Relaxed structures from a DFT study of these cases:
- a 2-atom Ir cluster on bare IrO2(110)
- a single Ir adatom on bare IrO2(110)
- a 3-atom Ir cluster on bare IrO2(110)
- a 4-atom Ir cluster on bare IrO2(110)
- a 5-atom Ir cluster on bare IrO2(110)
- a 6-atom Ir cluster on bare IrO2(110)

They can include metastable forms and reference structures, such as a clean host or a free molecule. Learned potentials proposed many of the starting structures, and made any amorphous part.

A slab (Ir38O72, net moment 1.1 μB), relaxed in r2SCAN+rVV10 with the first 36 atoms held:
110
Lattice="11.395 0 0 -4.3741 10.5221 0 0 0 27.2" pbc="T T F"
O 0 0 2
O 8.767 1.754 2
O 6.139 3.507 2
O 3.51 5.261 2
O 0.882 7.015 2
O -1.746 8.768 2
O 2.398 0.748 3.21
Ir 4.383 0.877 3.21
Ir 10.081 0.877 3.21
O 6.369 1.006 3.21
O -0.23 2.501 3.21
Ir 1.755 2.63 3.21
Ir 7.453 2.63 3.21
O 3.741 2.76 3.21
O 8.536 4.255 3.21
Ir -0.873 4.384 3.21
Ir 4.824 4.384 3.21
O 1.112 4.514 3.21
O 5.908 6.008 3.21
Ir 2.196 6.138 3.21
Ir 7.894 6.138 3.21
O -1.516 6.267 3.21
O 3.28 7.762 3.21
Ir -0.432 7.892 3.21
Ir 5.266 7.892 3.21
O 7.251 8.021 3.21
O 0.652 9.516 3.21
Ir -3.06 9.645 3.21
Ir 2.638 9.645 3.21
O 4.623 9.775 3.21
O 0 0 4.419
O 8.767 1.754 4.419
O 6.139 3.507 4.419
O 3.51 5.261 4.419
O 0.882 7.015 4.419
O -1.746 8.768 4.419
O 4.237 0.658 5.127
O 1.628 2.429 5.129
O -1.005 4.175 5.13
O 7.752 5.914 5.114
O 5.127 7.704 5.119
O 2.484 9.429 5.124
O 6.732 1.552 6.272
O 4.111 3.304 6.276
O 1.481 5.058 6.278
Ir 9.166 5.196 6.338
O -1.147 6.816 6.269
Ir 6.536 6.949 6.318
O 7.62 8.571 6.259
Ir 3.9 8.701 6.336
O 4.989 10.323 6.26
Ir 1.274 10.451 6.346
Ir 3.026 1.682 6.351
Ir 8.719 1.678 6.355
O -0.688 1.811 6.444
Ir 0.398 3.436 6.35
Ir 6.092 3.433 6.369
O 8.08 3.564 6.425
Ir 3.467 5.183 6.37
O 5.452 5.321 6.439
Ir 0.838 6.94 6.369
Ir -1.791 8.698 6.366
Ir 6.975 10.45 6.366
O 1.94 0.059 6.451
O 2.824 7.071 6.452
O 0.194 8.824 6.453
O 7.906 6.21 7.521
O 5.333 7.992 7.542
O 4.441 0.958 7.574
O 1.812 2.708 7.578
O -0.821 4.436 7.569
O 2.694 9.732 7.563
O 8.649 1.522 8.296
O 6.014 3.325 8.329
O 3.39 5.067 8.328
O 0.784 6.85 8.321
O -1.849 8.616 8.32
O 6.924 10.36 8.32
O 8.418 4.059 9.28
Ir 5.166 7.732 9.443
O 2.289 0.599 9.518
Ir 4.265 0.713 9.481
Ir 9.989 0.702 9.548
O -0.34 2.346 9.546
Ir 7.345 2.38 9.505
Ir 1.644 2.481 9.485
Ir -0.991 4.231 9.508
O 5.804 5.873 9.476
Ir 7.793 5.998 9.465
O -1.619 6.123 9.519
O 3.185 7.596 9.49
Ir -0.535 7.73 9.542
O 0.541 9.35 9.509
Ir 2.524 9.462 9.465
Ir 4.725 4.263 9.562
Ir 2.09 5.974 9.559
O 7.158 7.858 9.631
Ir -3.156 9.488 9.556
O 4.519 9.601 9.609
O 6.247 0.808 9.662
O 3.645 2.607 9.67
O 0.997 4.357 9.689
O 8.684 1.597 10.708
O 3.446 5.164 10.726
O 0.792 6.886 10.716
O -1.824 8.627 10.722
O 6.938 10.387 10.721
O 6.227 3.478 10.808
Ir 7.987 4.375 11.358
Ir 8.688 5.578 13.099

A slab (Ir38O72, net moment 0.2 μB), relaxed in RPBE with the first 36 atoms held:
110
Lattice="11.395 0 0 -4.3741 10.5221 0 0 0 27.2" pbc="T T F"
O 0 0 2
O 8.767 1.754 2
O 6.139 3.507 2
O 3.51 5.261 2
O 0.882 7.015 2
O -1.746 8.768 2
O 2.398 0.748 3.21
Ir 4.383 0.877 3.21
Ir 10.081 0.877 3.21
O 6.369 1.006 3.21
O -0.23 2.501 3.21
Ir 1.755 2.63 3.21
Ir 7.453 2.63 3.21
O 3.741 2.76 3.21
O 8.536 4.255 3.21
Ir -0.873 4.384 3.21
Ir 4.824 4.384 3.21
O 1.112 4.514 3.21
O 5.908 6.008 3.21
Ir 2.196 6.138 3.21
Ir 7.894 6.138 3.21
O -1.516 6.267 3.21
O 3.28 7.762 3.21
Ir -0.432 7.892 3.21
Ir 5.266 7.892 3.21
O 7.251 8.021 3.21
O 0.652 9.516 3.21
Ir -3.06 9.645 3.21
Ir 2.638 9.645 3.21
O 4.623 9.775 3.21
O 0 0 4.419
O 8.767 1.754 4.419
O 6.139 3.507 4.419
O 3.51 5.261 4.419
O 0.882 7.015 4.419
O -1.746 8.768 4.419
O 4.263 0.675 5.179
O 1.621 2.427 5.179
O -1.01 4.182 5.179
O 7.754 5.95 5.179
O 5.115 7.678 5.184
O 2.499 9.424 5.184
O 6.745 1.555 6.337
O 4.117 3.315 6.334
O 1.484 5.071 6.339
O -1.147 6.828 6.335
O 7.613 8.579 6.337
O 4.991 10.326 6.348
Ir 3.035 1.702 6.418
Ir 8.727 1.69 6.431
Ir 6.103 3.439 6.432
Ir 0.408 3.458 6.429
Ir 3.471 5.197 6.437
Ir 9.173 5.209 6.418
Ir 0.838 6.954 6.437
Ir 6.531 6.957 6.431
Ir -1.796 8.709 6.432
Ir 3.91 8.706 6.441
Ir 1.289 10.455 6.431
Ir 6.977 10.461 6.431
O 1.946 0.074 6.511
O -0.681 1.826 6.483
O 8.089 3.579 6.511
O 5.459 5.327 6.532
O 2.826 7.081 6.534
O 0.195 8.839 6.532
O 4.45 0.966 7.676
O 1.814 2.676 7.668
O -0.853 4.455 7.668
O 7.95 6.233 7.677
O 5.311 7.963 7.708
O 2.686 9.714 7.708
O 8.623 1.579 8.435
O 6.02 3.332 8.443
O 3.418 5.118 8.447
O 0.785 6.874 8.447
O -1.863 8.591 8.444
O 6.916 10.322 8.435
O -0.32 2.366 9.237
O 2.342 0.606 9.636
Ir 4.314 0.754 9.629
O 8.428 4.148 9.637
Ir 7.808 6.026 9.629
Ir 9.993 0.745 9.655
Ir 1.637 2.479 9.71
Ir 7.344 2.539 9.729
Ir -0.966 4.216 9.711
Ir 4.728 4.256 9.735
O 5.826 5.886 9.697
Ir 2.106 6.002 9.723
O 3.191 7.628 9.705
Ir -0.513 7.753 9.735
Ir 5.175 7.766 9.673
O 0.571 9.392 9.697
Ir -3.103 9.51 9.73
Ir 2.557 9.513 9.673
O 1.018 4.371 9.788
O 6.289 0.874 9.905
O 3.642 2.621 9.878
O -1.605 6.122 9.881
O 7.16 7.896 9.906
O 4.531 9.636 9.958
O 6.089 3.445 10.937
O 3.44 5.17 10.927
O 0.826 6.915 10.927
O -1.784 8.699 10.938
O -0.006 0.074 11.039
O 8.836 1.775 11.037
Ir 0.699 1.688 11.88
Ir 10.06 3.041 11.88

A slab (Ir38O72), relaxed in PBEsol with the first 36 atoms held:
110
Lattice="11.395 0 0 -4.3741 10.5221 0 0 0 27.2" pbc="T T F"
O 0 0 2
O 8.767 1.754 2
O 6.139 3.507 2
O 3.51 5.261 2
O 0.882 7.015 2
O -1.746 8.768 2
O 2.398 0.748 3.21
Ir 4.383 0.877 3.21
Ir 10.081 0.877 3.21
O 6.369 1.006 3.21
O -0.23 2.501 3.21
Ir 1.755 2.63 3.21
Ir 7.453 2.63 3.21
O 3.741 2.76 3.21
O 8.536 4.255 3.21
Ir -0.873 4.384 3.21
Ir 4.824 4.384 3.21
O 1.112 4.514 3.21
O 5.908 6.008 3.21
Ir 2.196 6.138 3.21
Ir 7.894 6.138 3.21
O -1.516 6.267 3.21
O 3.28 7.762 3.21
Ir -0.432 7.892 3.21
Ir 5.266 7.892 3.21
O 7.251 8.021 3.21
O 0.652 9.516 3.21
Ir -3.06 9.645 3.21
Ir 2.638 9.645 3.21
O 4.623 9.775 3.21
O 0 0 4.419
O 8.767 1.754 4.419
O 6.139 3.507 4.419
O 3.51 5.261 4.419
O 0.882 7.015 4.419
O -1.746 8.768 4.419
O 4.253 0.661 5.136
O 1.614 2.418 5.137
O -1.016 4.171 5.137
O 7.745 5.936 5.136
O 5.103 7.661 5.139
O 2.487 9.407 5.139
O 6.739 1.547 6.268
Ir 3.029 1.688 6.334
O 4.11 3.307 6.268
Ir 0.399 3.444 6.345
O 1.478 5.062 6.273
Ir 9.163 5.198 6.334
O -1.152 6.818 6.268
Ir 6.523 6.944 6.346
O 7.608 8.57 6.268
O 4.986 10.318 6.278
Ir 1.28 10.442 6.346
O 1.937 0.058 6.441
Ir 8.719 1.679 6.364
O -0.692 1.809 6.403
Ir 6.094 3.427 6.367
O 8.077 3.564 6.441
Ir 3.463 5.185 6.37
Ir 0.83 6.941 6.37
Ir -1.803 8.696 6.367
Ir 3.901 8.693 6.353
Ir 6.971 10.449 6.364
O 5.448 5.312 6.461
O 2.815 7.066 6.461
O 0.186 8.823 6.461
O 4.447 0.961 7.549
O 1.804 2.66 7.544
O -0.865 4.44 7.544
O 7.946 6.228 7.549
O 5.308 7.958 7.574
O 2.683 9.709 7.574
O 8.608 1.565 8.315
O 6.005 3.314 8.323
O 3.405 5.099 8.325
O 0.773 6.855 8.325
O -1.874 8.57 8.324
O 6.909 10.303 8.315
O -0.34 2.336 9.053
O 2.326 0.572 9.499
Ir 4.289 0.719 9.461
Ir 9.968 0.708 9.479
Ir 1.616 2.451 9.525
O 8.403 4.12 9.499
Ir -0.985 4.185 9.526
O 5.806 5.858 9.54
Ir 2.085 5.971 9.548
Ir 7.785 5.99 9.462
O 3.173 7.6 9.548
Ir 5.152 7.731 9.496
O 0.552 9.363 9.54
Ir 2.533 9.478 9.496
Ir 7.321 2.503 9.561
Ir 4.705 4.223 9.561
O 0.997 4.34 9.573
Ir -0.534 7.719 9.561
Ir -3.126 9.475 9.561
O 6.264 0.838 9.69
O 3.615 2.588 9.677
O -1.626 6.084 9.679
O 7.137 7.859 9.691
O 4.505 9.598 9.742
O 6.053 3.398 10.727
O 3.411 5.127 10.714
O 0.797 6.871 10.714
O -1.813 8.648 10.728
O 11.366 0.028 10.808
O 8.802 1.736 10.807
Ir 0.647 1.648 11.615
Ir 10.044 2.975 11.614

A slab (Ir38O72, net moment 2.6 μB), relaxed in RPBE with the first 36 atoms held:
110
Lattice="11.395 0 0 -4.3741 10.5221 0 0 0 27.2" pbc="T T F"
O 0 0 2
O 8.767 1.754 2
O 6.139 3.507 2
O 3.51 5.261 2
O 0.882 7.015 2
O -1.746 8.768 2
O 2.398 0.748 3.21
Ir 4.383 0.877 3.21
Ir 10.081 0.877 3.21
O 6.369 1.006 3.21
O -0.23 2.501 3.21
Ir 1.755 2.63 3.21
Ir 7.453 2.63 3.21
O 3.741 2.76 3.21
O 8.536 4.255 3.21
Ir -0.873 4.384 3.21
Ir 4.824 4.384 3.21
O 1.112 4.514 3.21
O 5.908 6.008 3.21
Ir 2.196 6.138 3.21
Ir 7.894 6.138 3.21
O -1.516 6.267 3.21
O 3.28 7.762 3.21
Ir -0.432 7.892 3.21
Ir 5.266 7.892 3.21
O 7.251 8.021 3.21
O 0.652 9.516 3.21
Ir -3.06 9.645 3.21
Ir 2.638 9.645 3.21
O 4.623 9.775 3.21
O 0 0 4.419
O 8.767 1.754 4.419
O 6.139 3.507 4.419
O 3.51 5.261 4.419
O 0.882 7.015 4.419
O -1.746 8.768 4.419
O 4.24 0.663 5.183
O 1.619 2.416 5.179
O -1.008 4.178 5.18
O 7.743 5.912 5.178
O 5.126 7.686 5.18
O 2.489 9.436 5.179
O 6.739 1.569 6.347
O 4.117 3.318 6.347
O 1.489 5.074 6.336
O -1.147 6.829 6.343
O 7.627 8.578 6.343
O 4.995 10.338 6.336
Ir 3.035 1.697 6.434
Ir 8.725 1.699 6.429
Ir 0.408 3.451 6.422
Ir 6.101 3.451 6.445
Ir 3.475 5.202 6.428
Ir 9.164 5.216 6.427
Ir 0.842 6.957 6.437
Ir 6.554 6.957 6.427
Ir -1.785 8.712 6.44
Ir 3.911 8.717 6.422
Ir 1.282 10.469 6.434
Ir 6.982 10.464 6.437
O 1.948 0.074 6.531
O -0.68 1.829 6.526
O 8.087 3.585 6.515
O 5.462 5.337 6.514
O 2.83 7.09 6.526
O 0.202 8.842 6.531
O 4.446 0.973 7.702
O 1.82 2.723 7.688
O -0.796 4.494 7.668
O 7.922 6.179 7.693
O 5.337 8.005 7.668
O 2.698 9.742 7.688
O 8.673 1.597 8.432
O 3.398 5.114 8.429
O 0.787 6.89 8.444
O 6.94 10.386 8.444
O 6.043 3.363 8.467
O -1.834 8.639 8.451
Ir 1.683 2.509 9.643
O 8.488 4.112 9.591
Ir -0.94 4.268 9.61
O 5.793 5.91 9.576
Ir 5.18 7.786 9.607
Ir 2.551 9.533 9.643
O 2.323 0.63 9.714
Ir 4.304 0.759 9.666
Ir 10.014 0.756 9.721
O -0.299 2.389 9.682
Ir 7.413 2.491 9.715
Ir 4.71 4.296 9.712
Ir 2.109 6.03 9.719
O 3.2 7.657 9.679
Ir -0.517 7.773 9.733
O 0.571 9.402 9.712
Ir -3.139 9.522 9.732
O 1.034 4.393 9.831
Ir 7.797 5.997 9.786
O 4.54 9.657 9.833
O 6.287 0.889 9.88
O 3.663 2.64 9.881
O -1.603 6.136 9.856
O 7.16 7.892 9.852
O 8.734 1.681 10.921
O 3.456 5.207 10.916
O 0.834 6.944 10.922
O -1.798 8.693 10.933
O 6.972 10.449 10.923
O 6.167 3.556 11.037
Ir 7.134 5.026 11.955
Ir 7.637 6.006 13.897

A slab (Ir38O72, net moment 0.4 μB), relaxed in PBEsol with the first 36 atoms held:
110
Lattice="11.395 0 0 -4.3741 10.5221 0 0 0 27.2" pbc="T T F"
O 0 0 2
O 8.767 1.754 2
O 6.139 3.507 2
O 3.51 5.261 2
O 0.882 7.015 2
O -1.746 8.768 2
O 2.398 0.748 3.21
Ir 4.383 0.877 3.21
Ir 10.081 0.877 3.21
O 6.369 1.006 3.21
O -0.23 2.501 3.21
Ir 1.755 2.63 3.21
Ir 7.453 2.63 3.21
O 3.741 2.76 3.21
O 8.536 4.255 3.21
Ir -0.873 4.384 3.21
Ir 4.824 4.384 3.21
O 1.112 4.514 3.21
O 5.908 6.008 3.21
Ir 2.196 6.138 3.21
Ir 7.894 6.138 3.21
O -1.516 6.267 3.21
O 3.28 7.762 3.21
Ir -0.432 7.892 3.21
Ir 5.266 7.892 3.21
O 7.251 8.021 3.21
O 0.652 9.516 3.21
Ir -3.06 9.645 3.21
Ir 2.638 9.645 3.21
O 4.623 9.775 3.21
O 0 0 4.419
O 8.767 1.754 4.419
O 6.139 3.507 4.419
O 3.51 5.261 4.419
O 0.882 7.015 4.419
O -1.746 8.768 4.419
O 4.23 0.65 5.14
O 1.621 2.42 5.142
O -1.023 4.153 5.145
O 7.745 5.9 5.132
O 5.112 7.679 5.13
O 2.48 9.421 5.137
O 6.733 1.554 6.271
O 4.112 3.307 6.278
O 1.482 5.061 6.278
Ir 9.169 5.197 6.346
O -1.145 6.818 6.271
Ir 6.535 6.95 6.324
O 7.621 8.574 6.261
Ir 3.9 8.7 6.34
O 4.99 10.324 6.261
Ir 3.026 1.683 6.355
Ir 8.72 1.678 6.354
O -0.689 1.811 6.448
Ir 0.398 3.438 6.353
Ir 6.092 3.435 6.368
O 8.079 3.563 6.417
Ir 3.468 5.185 6.374
O 5.452 5.321 6.447
Ir 0.839 6.941 6.372
Ir -1.791 8.699 6.369
Ir 1.274 10.452 6.35
Ir 6.975 10.452 6.368
O 1.939 0.059 6.456
O 2.823 7.07 6.461
O 0.193 8.824 6.459
O 7.914 6.227 7.527
O 5.33 7.99 7.541
O 4.44 0.958 7.572
O 1.812 2.712 7.575
O -0.812 4.435 7.569
O 2.691 9.729 7.561
O 8.652 1.521 8.296
O 6.015 3.332 8.328
O 3.391 5.073 8.336
O 0.791 6.865 8.327
O -1.839 8.635 8.323
O 6.931 10.37 8.325
O 8.421 4.076 9.166
Ir 4.268 0.729 9.493
Ir 9.994 0.708 9.549
Ir 7.348 2.39 9.497
Ir 1.639 2.498 9.497
Ir -1.009 4.245 9.537
O 5.813 5.886 9.52
Ir 7.797 6.001 9.479
O -1.619 6.136 9.522
O 3.194 7.61 9.53
Ir -0.528 7.747 9.545
Ir 5.173 7.74 9.457
O 0.553 9.372 9.55
Ir 2.531 9.474 9.477
O 2.296 0.625 9.554
O -0.341 2.361 9.58
Ir 4.734 4.272 9.567
Ir 2.09 5.982 9.567
Ir -3.148 9.502 9.559
O 4.522 9.602 9.624
O 6.25 0.816 9.691
O 3.642 2.616 9.686
O 0.977 4.363 9.725
O 7.163 7.859 9.669
O 8.689 1.591 10.703
O 3.447 5.166 10.725
O 0.796 6.9 10.712
O -1.809 8.655 10.712
O 6.943 10.396 10.717
O 6.259 3.517 10.783
Ir 8.14 4.263 11.27
Ir 8.882 4.884 13.207

A slab (Ir39O72, net moment 1.8 μB), relaxed in r2SCAN+rVV10 with the first 36 atoms held:
111
Lattice="11.395 0 0 -4.3741 10.5221 0 0 0 27.2" pbc="T T F"
O 0 0 2
O 8.767 1.754 2
O 6.139 3.507 2
O 3.51 5.261 2
O 0.882 7.015 2
O -1.746 8.768 2
O 2.398 0.748 3.21
Ir 4.383 0.877 3.21
Ir 10.081 0.877 3.21
O 6.369 1.006 3.21
O -0.23 2.501 3.21
Ir 1.755 2.63 3.21
Ir 7.453 2.63 3.21
O 3.741 2.76 3.21
O 8.536 4.255 3.21
Ir -0.873 4.384 3.21
Ir 4.824 4.384 3.21
O 1.112 4.514 3.21
O 5.908 6.008 3.21
Ir 2.196 6.138 3.21
Ir 7.894 6.138 3.21
O -1.516 6.267 3.21
O 3.28 7.762 3.21
Ir -0.432 7.892 3.21
Ir 5.266 7.892 3.21
O 7.251 8.021 3.21
O 0.652 9.516 3.21
Ir -3.06 9.645 3.21
Ir 2.638 9.645 3.21
O 4.623 9.775 3.21
O 0 0 4.419
O 8.767 1.754 4.419
O 6.139 3.507 4.419
O 3.51 5.261 4.419
O 0.882 7.015 4.419
O -1.746 8.768 4.419
O 4.276 0.709 5.122
O 1.641 2.467 5.122
O -0.99 4.235 5.124
O 7.768 5.963 5.129
O 5.152 7.708 5.129
O 2.545 9.479 5.124
O 6.745 1.57 6.281
Ir 3.035 1.703 6.336
O 4.116 3.323 6.288
Ir 0.407 3.456 6.332
O 1.488 5.077 6.281
Ir 9.164 5.209 6.346
O -1.145 6.831 6.288
O 7.625 8.581 6.295
Ir 3.92 8.708 6.346
O 5.001 10.334 6.288
Ir 1.289 10.471 6.332
O 1.947 0.072 6.392
Ir 8.728 1.693 6.365
O -0.681 1.827 6.426
Ir 6.1 3.448 6.37
O 8.085 3.578 6.44
Ir 3.471 5.202 6.37
O 5.456 5.331 6.443
Ir 0.841 6.956 6.366
Ir 6.542 6.957 6.356
O 2.829 7.085 6.44
Ir -1.786 8.71 6.366
O 0.203 8.841 6.426
Ir 6.982 10.463 6.367
O 4.433 0.914 7.539
O 1.771 2.691 7.539
O -0.826 4.46 7.554
O 7.934 6.2 7.583
O 5.308 7.952 7.583
O 2.688 9.717 7.554
O 8.644 1.599 8.316
O 6.046 3.375 8.326
O 3.423 5.125 8.326
O 0.786 6.842 8.316
O -1.844 8.585 8.32
O 6.889 10.361 8.32
O 2.315 0.624 9.11
Ir 4.276 0.743 9.515
O -0.338 2.4 9.459
Ir 1.672 2.48 9.515
O 8.455 4.141 9.503
Ir -0.955 4.276 9.46
O 5.826 5.886 9.532
Ir 7.808 6.023 9.498
O 3.207 7.643 9.503
Ir 5.193 7.769 9.498
O 0.6 9.378 9.459
Ir -3.135 9.533 9.505
Ir 2.569 9.528 9.46
Ir 9.968 0.792 9.552
Ir 7.359 2.515 9.564
O 3.649 2.622 9.596
Ir 4.741 4.259 9.561
Ir 2.125 6.007 9.563
Ir -0.467 7.755 9.552
O 6.276 0.878 9.679
O 1.03 4.379 9.678
O -1.597 6.152 9.68
O 7.171 7.901 9.749
O 4.548 9.656 9.68
O 8.718 1.704 10.728
O 6.075 3.424 10.732
O 3.458 5.17 10.732
O 0.855 6.95 10.728
O 0.051 0.089 10.794
O -1.683 8.85 10.794
Ir 1.312 1.37 11.684
Ir -0.985 10.506 11.684
Ir 3.166 1.899 13.022

A slab (Ir39O72, net moment 3.1 μB), relaxed in r2SCAN+rVV10 with the first 36 atoms held:
111
Lattice="11.395 0 0 -4.3741 10.5221 0 0 0 27.2" pbc="T T F"
O 0 0 2
O 8.767 1.754 2
O 6.139 3.507 2
O 3.51 5.261 2
O 0.882 7.015 2
O -1.746 8.768 2
O 2.398 0.748 3.21
Ir 4.383 0.877 3.21
Ir 10.081 0.877 3.21
O 6.369 1.006 3.21
O -0.23 2.501 3.21
Ir 1.755 2.63 3.21
Ir 7.453 2.63 3.21
O 3.741 2.76 3.21
O 8.536 4.255 3.21
Ir -0.873 4.384 3.21
Ir 4.824 4.384 3.21
O 1.112 4.514 3.21
O 5.908 6.008 3.21
Ir 2.196 6.138 3.21
Ir 7.894 6.138 3.21
O -1.516 6.267 3.21
O 3.28 7.762 3.21
Ir -0.432 7.892 3.21
Ir 5.266 7.892 3.21
O 7.251 8.021 3.21
O 0.652 9.516 3.21
Ir -3.06 9.645 3.21
Ir 2.638 9.645 3.21
O 4.623 9.775 3.21
O 0 0 4.419
O 8.767 1.754 4.419
O 6.139 3.507 4.419
O 3.51 5.261 4.419
O 0.882 7.015 4.419
O -1.746 8.768 4.419
O 4.521 1.083 5.127
O 1.884 2.798 5.127
O -0.739 4.549 5.121
O 7.997 6.293 5.116
O 5.366 8.079 5.121
O 2.742 9.828 5.127
Ir 5.737 0.067 6.347
O 2.03 0.192 6.275
Ir 3.116 1.816 6.347
O -0.595 1.938 6.275
Ir 0.481 3.561 6.34
O 8.169 3.686 6.269
Ir -2.145 5.3 6.317
O 5.524 5.451 6.269
Ir 6.599 7.069 6.317
O 2.9 7.21 6.275
Ir -1.704 8.832 6.343
Ir 3.985 8.826 6.34
O 0.28 8.963 6.275
Ir 0.045 0.061 6.367
O 6.828 1.688 6.448
Ir 8.818 1.81 6.368
O 4.194 3.445 6.447
Ir 6.181 3.571 6.364
O 1.56 5.193 6.436
Ir 3.543 5.33 6.368
O -1.065 6.942 6.382
Ir 0.921 7.08 6.367
O 7.702 8.696 6.382
O 5.078 10.448 6.436
O 7.834 6.048 7.482
O 4.342 0.815 7.574
O 1.707 2.555 7.57
O -0.891 4.313 7.55
O 5.207 7.848 7.55
O 2.586 9.572 7.57
O 0.113 0.217 8.325
O 8.898 1.928 8.327
O 6.239 3.659 8.316
O 3.621 5.449 8.327
O 1.039 7.202 8.325
O -1.585 9.01 8.267
O -1.44 6.42 9.033
O 7.363 8.15 9.034
Ir 8 6.298 9.417
Ir 4.477 1.017 9.484
O 6.466 1.135 9.472
Ir 1.826 2.768 9.48
Ir 7.539 2.768 9.549
O 3.821 2.899 9.472
Ir 4.918 4.516 9.549
O 1.199 4.645 9.481
Ir -0.348 8.031 9.477
Ir -2.964 9.776 9.477
Ir 2.737 9.764 9.48
O 4.711 9.905 9.481
Ir 10.13 1.016 9.576
O 8.612 4.407 9.615
Ir -0.805 4.577 9.563
O 6.02 6.136 9.615
Ir 2.306 6.237 9.576
Ir 5.417 8.029 9.563
O 2.493 0.9 9.744
O 0.756 9.663 9.743
O -0.153 2.662 9.764
O 3.398 7.896 9.764
O 8.796 1.834 10.732
O 6.189 3.583 10.707
O 3.573 5.319 10.732
O 0.748 6.992 10.837
O -1.766 8.739 10.766
O 7.051 10.389 10.837
Ir -0.619 5.895 11.642
Ir -2.748 7.268 11.579
Ir 6.561 8.706 11.642

A slab (Ir39O72, net moment 0.1 μB), relaxed in r2SCAN+rVV10 with the first 36 atoms held:
111
Lattice="11.395 0 0 -4.3741 10.5221 0 0 0 27.2" pbc="T T F"
O 0 0 2
O 8.767 1.754 2
O 6.139 3.507 2
O 3.51 5.261 2
O 0.882 7.015 2
O -1.746 8.768 2
O 2.398 0.748 3.21
Ir 4.383 0.877 3.21
Ir 10.081 0.877 3.21
O 6.369 1.006 3.21
O -0.23 2.501 3.21
Ir 1.755 2.63 3.21
Ir 7.453 2.63 3.21
O 3.741 2.76 3.21
O 8.536 4.255 3.21
Ir -0.873 4.384 3.21
Ir 4.824 4.384 3.21
O 1.112 4.514 3.21
O 5.908 6.008 3.21
Ir 2.196 6.138 3.21
Ir 7.894 6.138 3.21
O -1.516 6.267 3.21
O 3.28 7.762 3.21
Ir -0.432 7.892 3.21
Ir 5.266 7.892 3.21
O 7.251 8.021 3.21
O 0.652 9.516 3.21
Ir -3.06 9.645 3.21
Ir 2.638 9.645 3.21
O 4.623 9.775 3.21
O 0 0 4.419
O 8.767 1.754 4.419
O 6.139 3.507 4.419
O 3.51 5.261 4.419
O 0.882 7.015 4.419
O -1.746 8.768 4.419
O 4.23 0.687 5.131
O 1.625 2.418 5.134
O -0.957 4.207 5.125
O 7.779 5.942 5.113
O 5.151 7.727 5.117
O 2.5 9.487 5.12
O 6.734 1.568 6.287
O 4.11 3.317 6.298
O 1.493 5.067 6.286
Ir 9.182 5.2 6.321
O -1.14 6.828 6.276
Ir 6.552 6.955 6.319
O 7.624 8.582 6.282
Ir 3.904 8.716 6.317
O 4.994 10.335 6.284
Ir 1.265 10.472 6.342
Ir 3.024 1.696 6.367
Ir 8.726 1.693 6.361
Ir 0.412 3.441 6.355
Ir 6.096 3.446 6.366
O 8.09 3.576 6.42
Ir 3.472 5.199 6.368
O 5.46 5.328 6.387
Ir 0.844 6.949 6.363
O 2.825 7.085 6.417
Ir -1.788 8.713 6.366
O 0.197 8.838 6.437
Ir 6.979 10.463 6.38
O 1.941 0.071 6.454
O -0.681 1.823 6.451
O 7.949 6.159 7.508
O 5.239 7.885 7.517
O 2.673 9.732 7.531
O 4.421 0.944 7.596
O 1.792 2.688 7.607
O -0.798 4.482 7.557
O 8.689 1.625 8.316
O 6.029 3.325 8.329
O 3.381 5.102 8.331
O 0.773 6.849 8.319
O -1.817 8.664 8.323
O 6.934 10.387 8.354
O 5.821 5.877 9.081
Ir 5.185 7.757 9.442
O 7.188 7.837 9.421
Ir 2.51 9.517 9.424
Ir 4.264 0.743 9.516
Ir 1.671 2.485 9.533
O 8.483 4.081 9.481
Ir -0.942 4.229 9.464
Ir 4.738 4.268 9.519
Ir 7.784 5.962 9.473
O 3.165 7.651 9.455
O 0.537 9.378 9.533
O 4.487 9.654 9.461
O 2.285 0.6 9.643
Ir 9.951 0.725 9.563
O -0.315 2.351 9.607
Ir 7.392 2.479 9.559
Ir 2.083 6.039 9.564
O -1.614 6.106 9.627
Ir -0.537 7.737 9.562
Ir -3.14 9.455 9.563
O 6.256 0.871 9.65
O 1.034 4.38 9.673
O 3.648 2.623 9.77
O 8.671 1.611 10.74
O 0.808 6.925 10.73
O -1.848 8.594 10.734
O 6.154 3.571 10.844
O 3.552 5.348 10.849
O 6.736 10.062 10.853
Ir 5.002 6.487 11.639
Ir 6.961 5.137 11.662
Ir 5.728 8.65 11.777
